RbIBr6 (P-1)

RbIBr6 was built from KIBr6 (P1; itself a constructed crystal) by replacing K by Rb.

Method
r2SCAN: meta-GGA DFT (VASP), gave the structure
HSE06: hybrid DFT (VASP), at the r2SCAN geometry
PBEsol: plane-wave DFT (VASP), relaxed for itself
MGGAC: meta-GGA DFT (VASP), at the r2SCAN geometry

Computing times, on virtual CPUs of a shared Intel Xeon server
Method | k-points | One run
r2SCAN (VASP) | 5×4×3 | not given
r2SCAN (GPAW) | 5×4×3 | 2.5 min on 8 CPUs
PBEsol (VASP) | 5×4×3 | not given
LAK (VASP) | 5×4×3 | not given
MGGAC (VASP) | 5×4×3 | not given
RS-DDH (VASP) | 3×2×2 | not given
HSE06 (VASP) | 4×3×2 | not given
One run is the wall time to compute the 8-atom cell from scratch, at fixed geometry with those k-points, plus any analysis of its bands, orbitals and charges, which differs between methods. One run of RS-DDH (VASP) leaves out the run for its permittivity. Semilocal runs correct the energies, forces and stresses of HSE06 (VASP) for a coarse k-mesh, and a single run's time leaves them out.

Spin-orbit coupling is left out of the properties listed below, though the crystal holds I. The formation energy's elemental references include the Br2 molecule and the I2 molecule. MGGAC is a meta-GGA whose exchange comes from a model hole and depends on the kinetic energy density alone. The HSE06 k-mesh is coarse, which can put its gap about 0.05 eV off.

Structure
The crystal is triclinic, P-1 (No. 2), with a = 5.503 Å, b = 7.341 Å, c = 8.396 Å, α = 102.9°, β = 90.8°, γ = 109.4°. Its sites are Rb 1e (1/2, 1/2, 0); Br 2i (0.865, 0.066, 0.089), 2i (0.550, 0.253, 0.327), 2i (0.105, 0.693, 0.258); I 1g (0, 1/2, 1/2). I has 4 Br at 2.69 to 2.70 Å.

Properties
Property | Method and value
Band gap (eV) | r2SCAN gives 2.04, HSE06 gives 2.74, PBEsol gives 1.69, MGGAC gives 2.51
Formation energy (eV/atom) | r2SCAN gives −0.735, PBEsol gives −0.716
Volume per atom (Å³) | r2SCAN gives 38.80, PBEsol gives 37.17
Harmonic-mean electron mass (m_e) | PBEsol gives 0.734

In r2SCAN the gap is indirect; the valence edge is mainly Br p and I p; the conduction edge is mainly Br p and I p. The machine-learned potential PET-OMat-S has no result, as it relaxes the parent to another structure.